Relaxed structures: P42/mnm TaO2(100) on F-43m AlSb(111)A

9 cells of TaO2(100) on 8 of AlSb(111)A, with [001] along [10-1]; the film is strained by +1.8% and +1.7% in the plane and −2.6% along its normal. The learned potential PET-MAD placed the film on the substrate, for up to three pairs of terminations. DFT then relaxed up to 6 Å on each side of the interface, with the rest of the substrate held and the rest of the film rigid, and the same atoms of each slab alone.

The interface (56 Al, 90 O, 56 Sb and 45 Ta atoms), relaxed in r2SCAN+rVV10:
247
Lattice="8.7189 0 0 0 15.1016 0 0 0 50.4" pbc="T T F"
Sb 4.359 2.458 6.935
Sb 2.126 6.329 6.943
Sb 6.593 6.327 6.94
Sb 0 10.009 6.935
Sb 2.234 13.878 6.94
Sb 6.486 13.88 6.943
Al 4.357 0.007 8.103
Al 8.716 7.558 8.103
Al 2.756 4.11 8.174
Al 5.966 4.109 8.176
Al 4.362 6.901 8.176
Al 1.607 11.66 8.176
Al 7.115 11.661 8.174
Al 0.003 14.452 8.176
Sb 0.003 0.021 10.765
Sb 4.361 0.006 10.783
Sb 2.175 3.778 10.766
Sb 6.551 3.775 10.766
Sb 0.002 7.557 10.783
Sb 4.363 7.572 10.765
Sb 2.192 11.326 10.766
Sb 6.535 11.329 10.766
Al 2.193 1.262 11.653
Al 6.529 1.259 11.652
Al 4.364 5.043 11.663
Al 0.002 5.053 11.652
Al 2.17 8.81 11.652
Al 6.553 8.812 11.653
Al 0.005 12.594 11.663
Al 4.361 12.604 11.652
Sb 2.18 1.258 14.331
Sb 6.539 1.258 14.331
Sb 0 5.034 14.331
Sb 4.359 5.034 14.331
Sb 2.18 8.809 14.331
Sb 6.539 8.809 14.331
Sb 0 12.585 14.331
Sb 4.359 12.585 14.331
Al 0 2.517 15.221
Al 4.359 2.517 15.221
Al 2.18 6.292 15.221
Al 6.539 6.292 15.221
Al 0 10.068 15.221
Al 4.359 10.068 15.221
Al 2.18 13.843 15.221
Al 6.539 13.843 15.221
Sb 0 2.517 17.891
Sb 4.359 2.517 17.891
Sb 2.18 6.292 17.891
Sb 6.539 6.292 17.891
Sb 0 10.068 17.891
Sb 4.359 10.068 17.891
Sb 2.18 13.843 17.891
Sb 6.539 13.843 17.891
Al 0 0 18.781
Al 4.359 0 18.781
Al 2.18 3.775 18.781
Al 6.539 3.775 18.781
Al 0 7.551 18.781
Al 4.359 7.551 18.781
Al 2.18 11.326 18.781
Al 6.539 11.326 18.781
Sb 0 0 21.45
Sb 4.359 0 21.45
Sb 2.18 3.775 21.45
Sb 6.539 3.775 21.45
Sb 0 7.551 21.45
Sb 4.359 7.551 21.45
Sb 2.18 11.326 21.45
Sb 6.539 11.326 21.45
Al 2.18 1.258 22.34
Al 6.539 1.258 22.34
Al 0 5.034 22.34
Al 4.359 5.034 22.34
Al 2.18 8.809 22.34
Al 6.539 8.809 22.34
Al 0 12.585 22.34
Al 4.359 12.585 22.34
Sb 2.18 1.258 25.01
Sb 6.539 1.258 25.01
Sb 0 5.034 25.01
Sb 4.359 5.034 25.01
Sb 2.18 8.809 25.01
Sb 6.539 8.809 25.01
Sb 0 12.585 25.01
Sb 4.359 12.585 25.01
Al 2.163 13.83 25.738
Al 4.368 2.528 25.8
Al 4.324 10.068 25.839
Al 6.557 6.275 25.906
Al 0.047 10.083 25.938
Al 6.545 13.864 25.923
Al 2.173 6.3 25.978
Al 8.711 2.496 26.054
Sb 2.113 13.821 28.328
Sb 4.379 2.628 28.412
Sb 4.304 10.043 28.476
Sb 6.668 6.209 28.584
Sb 0.25 10.224 28.628
Sb 6.49 13.919 28.601
Sb 2.175 6.365 28.722
Sb 0.046 2.395 28.857
Al 6.572 11.286 29.029
Al 4.184 0.108 29.155
Al 4.52 7.522 29.384
Al 8.68 7.722 29.499
Al 6.498 3.69 29.599
Al 2.297 3.833 29.559
Al 2.464 11.612 29.703
Al 0.079 14.824 29.714
O 4.923 7.489 31.104
O 2.802 3.881 31.3
O 8.522 7.934 31.299
O 2.667 12.386 31.344
Sb 2.974 0.592 31.441
O 5.987 3.525 31.363
O 8.701 13.929 31.368
Sb 6.135 10.762 31.529
O 2.698 8.98 31.717
O 8.665 3.742 31.758
O 5.828 13.928 31.791
Ta 4.203 13.153 32.625
Ta 7.34 13.209 32.634
Ta 1.624 3.075 32.719
Ta 4.253 3.09 32.651
Ta 1.238 8.257 32.673
Ta 4.35 8.341 32.658
Ta 7.185 8.492 32.818
Ta 1.565 13.463 32.769
Ta 7.237 3.3 32.889
O 5.828 1.997 33.558
O 8.654 2.068 33.624
O 2.886 7.233 33.62
O 0.088 12.132 33.599
O 8.668 7.095 33.725
O 5.787 7.229 33.689
O 4.406 4.634 33.874
O 2.859 12.273 33.877
O 2.915 2.253 34.047
O 1.437 4.607 33.953
O 5.713 12.361 33.952
O 7.306 14.583 34.029
O 7.231 4.75 34.109
O 1.451 9.595 34.093
O 4.371 9.772 34.117
O 4.323 14.652 34.093
O 1.477 14.831 34.16
O 7.203 9.73 34.307
Ta 2.915 5.699 35.017
Ta 5.853 0.608 35.075
Ta 8.583 0.657 35.13
Ta 0.16 5.73 35.132
Ta 5.633 5.755 35.099
Ta 0.128 10.743 35.106
Ta 2.812 10.729 35.137
Ta 3.091 0.685 35.192
Ta 5.679 10.864 35.195
O 1.395 1.629 36.142
O 7.248 6.686 36.089
O 7.292 11.738 36.127
O 4.475 1.669 36.242
O 7.275 1.733 36.179
O 1.49 6.771 36.165
O 4.326 6.792 36.172
O 1.396 11.79 36.232
O 4.27 11.716 36.299
O 8.701 4.225 36.45
O 2.905 4.221 36.458
O 5.788 4.237 36.45
O 2.901 9.252 36.511
O 5.792 9.315 36.545
O 8.709 9.267 36.491
O 2.871 14.3 36.514
O 5.809 14.26 36.473
O 8.707 14.288 36.48
Ta 1.442 3.203 37.533
Ta 4.348 3.203 37.533
Ta 7.254 3.203 37.533
Ta 1.442 8.237 37.533
Ta 4.348 8.237 37.533
Ta 7.254 8.237 37.533
Ta 1.442 13.271 37.533
Ta 4.348 13.271 37.533
Ta 7.254 13.271 37.533
O 2.892 2.166 38.617
O 5.798 2.166 38.617
O 8.704 2.166 38.617
O 2.892 7.2 38.617
O 5.798 7.2 38.617
O 8.704 7.2 38.617
O 2.892 12.234 38.617
O 5.798 12.234 38.617
O 8.704 12.234 38.617
O 1.441 4.633 38.94
O 4.348 4.633 38.94
O 7.254 4.633 38.94
O 1.441 9.666 38.94
O 4.348 9.666 38.94
O 7.254 9.666 38.94
O 1.441 14.7 38.94
O 4.348 14.7 38.94
O 7.254 14.7 38.94
Ta 2.896 0.708 39.939
Ta 5.802 0.708 39.939
Ta 8.709 0.708 39.939
Ta 2.896 5.742 39.939
Ta 5.802 5.742 39.939
Ta 8.709 5.742 39.939
Ta 2.896 10.776 39.939
Ta 5.802 10.776 39.939
Ta 8.709 10.776 39.939
O 1.439 1.768 41.054
O 4.345 1.768 41.054
O 7.251 1.768 41.054
O 1.439 6.802 41.054
O 4.345 6.802 41.054
O 7.251 6.802 41.054
O 1.439 11.836 41.054
O 4.345 11.836 41.054
O 7.251 11.836 41.054
O 2.889 4.408 41.49
O 5.796 4.408 41.49
O 8.702 4.408 41.49
O 2.889 9.442 41.49
O 5.796 9.442 41.49
O 8.702 9.442 41.49
O 2.889 14.476 41.49
O 5.796 14.476 41.49
O 8.702 14.476 41.49
Ta 1.439 3.214 42.295
Ta 4.345 3.214 42.295
Ta 7.251 3.214 42.295
Ta 1.439 8.248 42.295
Ta 4.345 8.248 42.295
Ta 7.251 8.248 42.295
Ta 1.439 13.281 42.295
Ta 4.345 13.281 42.295
Ta 7.251 13.281 42.295
O 2.892 2.875 43.534
O 5.798 2.875 43.534
O 8.704 2.875 43.534
O 2.892 7.909 43.534
O 5.798 7.909 43.534
O 8.704 7.909 43.534
O 2.892 12.943 43.534
O 5.798 12.943 43.534
O 8.704 12.943 43.534

The strained slab of P42/mnm TaO2(100) alone (90 O and 45 Ta atoms), relaxed in r2SCAN+rVV10:
135
Lattice="8.7189 0 0 0 15.1016 0 0 0 25.6" pbc="T T F"
O 2.683 3.033 6.653
O 8.477 8.081 6.659
O 2.605 13.248 6.761
O 5.553 13.763 7.02
O 8.552 13.771 7.029
O 8.484 3.742 7.092
O 5.613 3.777 7.087
O 2.683 8.817 7.104
O 5.554 8.757 7.083
Ta 4.026 3.046 8.043
Ta 7.048 13.256 8.021
Ta 1.358 3.027 8.062
Ta 1.096 8.074 8.051
Ta 7.15 8.056 8.068
Ta 3.992 13.086 8.078
Ta 7.044 3.301 8.195
Ta 4.121 8.33 8.197
Ta 1.335 13.228 8.241
O 2.704 6.973 8.847
O 2.685 1.787 8.943
O 5.626 1.949 8.857
O 8.451 1.961 8.915
O 8.475 6.806 8.937
O 5.529 6.986 8.919
O 5.638 11.971 8.866
O 8.494 11.998 8.869
O 2.677 11.859 8.971
O 1.249 4.467 9.35
O 4.15 4.478 9.341
O 7.033 9.51 9.334
O 1.213 9.487 9.372
O 4.155 14.539 9.355
O 7.081 14.566 9.359
O 7.035 4.626 9.543
O 4.133 9.655 9.544
O 1.234 14.694 9.49
Ta 5.613 0.56 10.417
Ta 2.701 5.592 10.409
Ta 8.481 10.624 10.414
Ta 2.889 0.568 10.511
Ta 8.368 0.618 10.486
Ta 5.428 5.641 10.486
Ta 8.691 5.606 10.524
Ta 2.489 10.633 10.535
Ta 5.749 10.68 10.472
O 1.25 1.572 11.405
O 7.054 6.604 11.409
O 4.13 11.64 11.406
O 4.191 1.677 11.511
O 7.04 1.7 11.486
O 1.278 6.727 11.497
O 4.115 6.743 11.479
O 1.182 11.754 11.511
O 7.06 11.771 11.478
O 2.695 4.141 11.83
O 8.497 4.14 11.822
O 5.591 4.178 11.838
O 2.705 9.183 11.843
O 5.606 9.211 11.828
O 8.482 9.174 11.833
O 2.683 14.201 11.811
O 5.601 14.211 11.832
O 8.498 14.245 11.835
Ta 1.237 3.124 12.884
Ta 4.144 3.124 12.884
Ta 7.05 3.124 12.884
Ta 1.237 8.157 12.884
Ta 4.144 8.157 12.884
Ta 7.05 8.157 12.884
Ta 1.237 13.191 12.884
Ta 4.144 13.191 12.884
Ta 7.05 13.191 12.884
O 2.687 2.086 13.968
O 5.594 2.086 13.968
O 8.5 2.086 13.968
O 2.687 7.12 13.968
O 5.594 7.12 13.968
O 8.5 7.12 13.968
O 2.687 12.154 13.968
O 5.594 12.154 13.968
O 8.5 12.154 13.968
O 1.237 4.553 14.291
O 4.143 4.553 14.291
O 7.05 4.553 14.291
O 1.237 9.587 14.291
O 4.143 9.587 14.291
O 7.05 9.587 14.291
O 1.237 14.62 14.291
O 4.143 14.62 14.291
O 7.05 14.62 14.291
Ta 2.692 0.628 15.289
Ta 5.598 0.628 15.289
Ta 8.504 0.628 15.289
Ta 2.692 5.662 15.289
Ta 5.598 5.662 15.289
Ta 8.504 5.662 15.289
Ta 2.692 10.696 15.289
Ta 5.598 10.696 15.289
Ta 8.504 10.696 15.289
O 1.234 1.688 16.404
O 4.141 1.688 16.404
O 7.047 1.688 16.404
O 1.234 6.722 16.404
O 4.141 6.722 16.404
O 7.047 6.722 16.404
O 1.234 11.756 16.404
O 4.141 11.756 16.404
O 7.047 11.756 16.404
O 2.685 4.329 16.841
O 5.591 4.329 16.841
O 8.498 4.329 16.841
O 2.685 9.363 16.841
O 5.591 9.363 16.841
O 8.498 9.363 16.841
O 2.685 14.396 16.841
O 5.591 14.396 16.841
O 8.498 14.396 16.841
Ta 1.234 3.134 17.646
Ta 4.141 3.134 17.646
Ta 7.047 3.134 17.646
Ta 1.234 8.168 17.646
Ta 4.141 8.168 17.646
Ta 7.047 8.168 17.646
Ta 1.234 13.202 17.646
Ta 4.141 13.202 17.646
Ta 7.047 13.202 17.646
O 2.688 2.795 18.884
O 5.594 2.795 18.884
O 8.5 2.795 18.884
O 2.688 7.829 18.884
O 5.594 7.829 18.884
O 8.5 7.829 18.884
O 2.688 12.863 18.884
O 5.594 12.863 18.884
O 8.5 12.863 18.884

The interface (56 Al, 90 O, 56 Sb and 45 Ta atoms), relaxed in r2SCAN+rVV10:
247
Lattice="8.7189 0 0 0 15.1016 0 0 0 50.4" pbc="T T F"
Al 0.002 5.039 7.003
Al 4.361 12.589 7.003
Sb 4.36 2.517 7.739
Sb 0.001 10.068 7.739
Sb 0.002 2.628 8.114
Sb 2.092 6.245 8.113
Sb 6.631 6.24 8.117
Sb 4.361 10.179 8.114
Sb 2.272 13.791 8.117
Sb 6.452 13.796 8.113
Al 0.003 0.008 8.671
Al 4.362 7.559 8.671
Al 4.361 0.185 8.994
Al 2.34 3.688 8.989
Al 6.38 3.685 8.989
Al 0.002 7.736 8.994
Al 2.021 11.236 8.989
Al 6.699 11.239 8.989
Sb 0.001 0 11.446
Sb 4.361 7.551 11.446
Sb 4.36 0.008 11.643
Sb 2.188 3.77 11.639
Sb 6.532 3.77 11.639
Sb 0 7.559 11.643
Sb 2.173 11.321 11.639
Sb 6.548 11.321 11.639
Al 2.18 1.258 12.466
Al 6.539 1.258 12.466
Al 0 5.034 12.466
Al 4.359 5.034 12.466
Al 2.18 8.809 12.466
Al 6.539 8.809 12.466
Al 0 12.585 12.466
Al 4.359 12.585 12.466
Sb 2.18 1.258 15.135
Sb 6.539 1.258 15.135
Sb 0 5.034 15.135
Sb 4.359 5.034 15.135
Sb 2.18 8.809 15.135
Sb 6.539 8.809 15.135
Sb 0 12.585 15.135
Sb 4.359 12.585 15.135
Al 0 2.517 16.025
Al 4.359 2.517 16.025
Al 2.18 6.292 16.025
Al 6.539 6.292 16.025
Al 0 10.068 16.025
Al 4.359 10.068 16.025
Al 2.18 13.843 16.025
Al 6.539 13.843 16.025
Sb 0 2.517 18.695
Sb 4.359 2.517 18.695
Sb 2.18 6.292 18.695
Sb 6.539 6.292 18.695
Sb 0 10.068 18.695
Sb 4.359 10.068 18.695
Sb 2.18 13.843 18.695
Sb 6.539 13.843 18.695
Al 0 0 19.584
Al 4.359 0 19.584
Al 2.18 3.775 19.584
Al 6.539 3.775 19.584
Al 0 7.551 19.584
Al 4.359 7.551 19.584
Al 2.18 11.326 19.584
Al 6.539 11.326 19.584
Sb 0 0 22.254
Sb 4.359 0 22.254
Sb 2.18 3.775 22.254
Sb 6.539 3.775 22.254
Sb 0 7.551 22.254
Sb 4.359 7.551 22.254
Sb 2.18 11.326 22.254
Sb 6.539 11.326 22.254
Al 2.18 1.258 23.144
Al 6.539 1.258 23.144
Al 0 5.034 23.144
Al 4.359 5.034 23.144
Al 2.18 8.809 23.144
Al 6.539 8.809 23.144
Al 0 12.585 23.144
Al 4.359 12.585 23.144
Sb 6.576 1.232 25.699
Sb 2.133 1.237 25.764
Sb 8.71 5.04 25.786
Sb 4.348 5.071 25.766
Sb 2.131 8.829 25.891
Sb 6.523 8.814 25.904
Sb 0.064 12.529 25.896
Sb 4.334 12.561 25.896
Al 4.376 2.492 26.376
Al 8.687 2.516 26.647
Al 6.568 13.848 26.592
Al 2.158 6.283 26.715
Al 6.537 6.252 26.741
Al 2.2 13.909 26.848
Al 4.323 10.035 26.872
Al 8.678 10.039 26.973
Sb 4.376 2.369 28.956
Sb 7.173 14.224 29.112
Sb 8.635 2.22 29.267
Sb 2.402 6.29 29.332
Sb 6.283 6.225 29.363
Al 2.158 3.662 29.585
Sb 4.305 10.255 29.569
Sb 2.177 14.435 29.686
Al 6.463 3.642 29.91
Sb 8.63 10.241 29.946
Al 4.895 0.027 30.089
Al 8.684 7.046 30.132
Al 6.317 11.875 30.102
Al 2.267 11.783 30.281
O 2.593 3.574 31.341
O 5.908 3.517 31.646
O 2.705 8.272 31.619
O 5.734 8.094 31.724
O 5.785 12.52 31.715
O 8.577 4.081 31.758
O 8.491 13.161 31.79
O 8.655 7.415 31.883
O 2.652 12.34 31.942
Ta 4.091 13.855 32.423
Ta 4.259 8.84 32.547
Ta 7.366 8.97 32.511
Ta 1.424 13.875 32.543
Ta 4.113 3.891 32.618
Ta 6.936 13.724 32.717
Ta 1.25 8.746 32.827
Ta 1.437 3.767 32.961
Ta 7.184 4.273 33.084
O 5.411 5.175 33.448
O 5.698 10.074 33.436
O 8.515 15.029 33.475
O 2.807 15.071 33.478
O 2.783 5.08 33.587
O 2.79 10 33.572
O 8.625 10.119 33.615
O 5.672 15.003 33.582
O 4.249 2.461 33.88
O 1.33 2.181 33.996
O 7.171 2.609 34.021
O 4.191 7.55 34.011
O 7.194 7.723 34.028
O 4.321 12.579 34.014
O 0.164 4.803 34.068
O 7.151 12.454 34.145
O 1.313 12.618 34.084
O 1.336 7.412 34.201
Ta 2.966 1.288 35.034
Ta 8.436 1.26 34.984
Ta 5.701 1.365 34.956
Ta 5.83 6.452 34.96
Ta 2.845 11.443 34.966
Ta 5.579 11.379 35.004
Ta 2.889 6.393 35.148
Ta 8.406 6.408 35.068
Ta 0.043 11.436 35.092
O 1.332 0.324 35.937
O 7.166 10.412 35.989
O 4.281 0.272 36.091
O 7.136 0.281 36.095
O 4.278 5.378 36.072
O 1.446 5.467 36.142
O 4.251 10.338 36.063
O 1.385 10.363 36.08
O 7.101 5.393 36.242
O 2.806 2.828 36.335
O 5.706 2.845 36.4
O 8.607 2.813 36.37
O 2.802 7.869 36.421
O 5.704 7.871 36.41
O 2.8 12.871 36.42
O 5.715 12.852 36.425
O 8.61 7.854 36.455
O 8.597 12.864 36.453
Ta 1.352 3.852 37.45
Ta 4.258 3.852 37.45
Ta 7.164 3.852 37.45
Ta 1.352 8.886 37.45
Ta 4.258 8.886 37.45
Ta 7.164 8.886 37.45
Ta 1.352 13.919 37.45
Ta 4.258 13.919 37.45
Ta 7.164 13.919 37.45
O 2.801 4.889 38.535
O 5.708 4.889 38.535
O 8.614 4.889 38.535
O 2.801 9.923 38.535
O 5.708 9.923 38.535
O 8.614 9.923 38.535
O 2.801 14.957 38.535
O 5.708 14.957 38.535
O 8.614 14.957 38.535
O 1.351 2.422 38.857
O 4.258 2.422 38.857
O 7.164 2.422 38.857
O 1.351 7.456 38.857
O 4.258 7.456 38.857
O 7.164 7.456 38.857
O 1.351 12.49 38.857
O 4.258 12.49 38.857
O 7.164 12.49 38.857
Ta 2.806 1.313 39.856
Ta 5.712 1.313 39.856
Ta 8.618 1.313 39.856
Ta 2.806 6.347 39.856
Ta 5.712 6.347 39.856
Ta 8.618 6.347 39.856
Ta 2.806 11.381 39.856
Ta 5.712 11.381 39.856
Ta 8.618 11.381 39.856
O 1.349 0.253 40.971
O 4.255 0.253 40.971
O 7.161 0.253 40.971
O 1.349 5.287 40.971
O 4.255 5.287 40.971
O 7.161 5.287 40.971
O 1.349 10.321 40.971
O 4.255 10.321 40.971
O 7.161 10.321 40.971
O 2.799 2.647 41.407
O 5.705 2.647 41.407
O 8.612 2.647 41.407
O 2.799 7.68 41.407
O 5.705 7.68 41.407
O 8.612 7.68 41.407
O 2.799 12.714 41.407
O 5.705 12.714 41.407
O 8.612 12.714 41.407
Ta 1.349 3.841 42.213
Ta 4.255 3.841 42.213
Ta 7.161 3.841 42.213
Ta 1.349 8.875 42.213
Ta 4.255 8.875 42.213
Ta 7.161 8.875 42.213
Ta 1.349 13.909 42.213
Ta 4.255 13.909 42.213
Ta 7.161 13.909 42.213
O 2.802 4.18 43.451
O 5.708 4.18 43.451
O 8.614 4.18 43.451
O 2.802 9.214 43.451
O 5.708 9.214 43.451
O 8.614 9.214 43.451
O 2.802 14.248 43.451
O 5.708 14.248 43.451
O 8.614 14.248 43.451
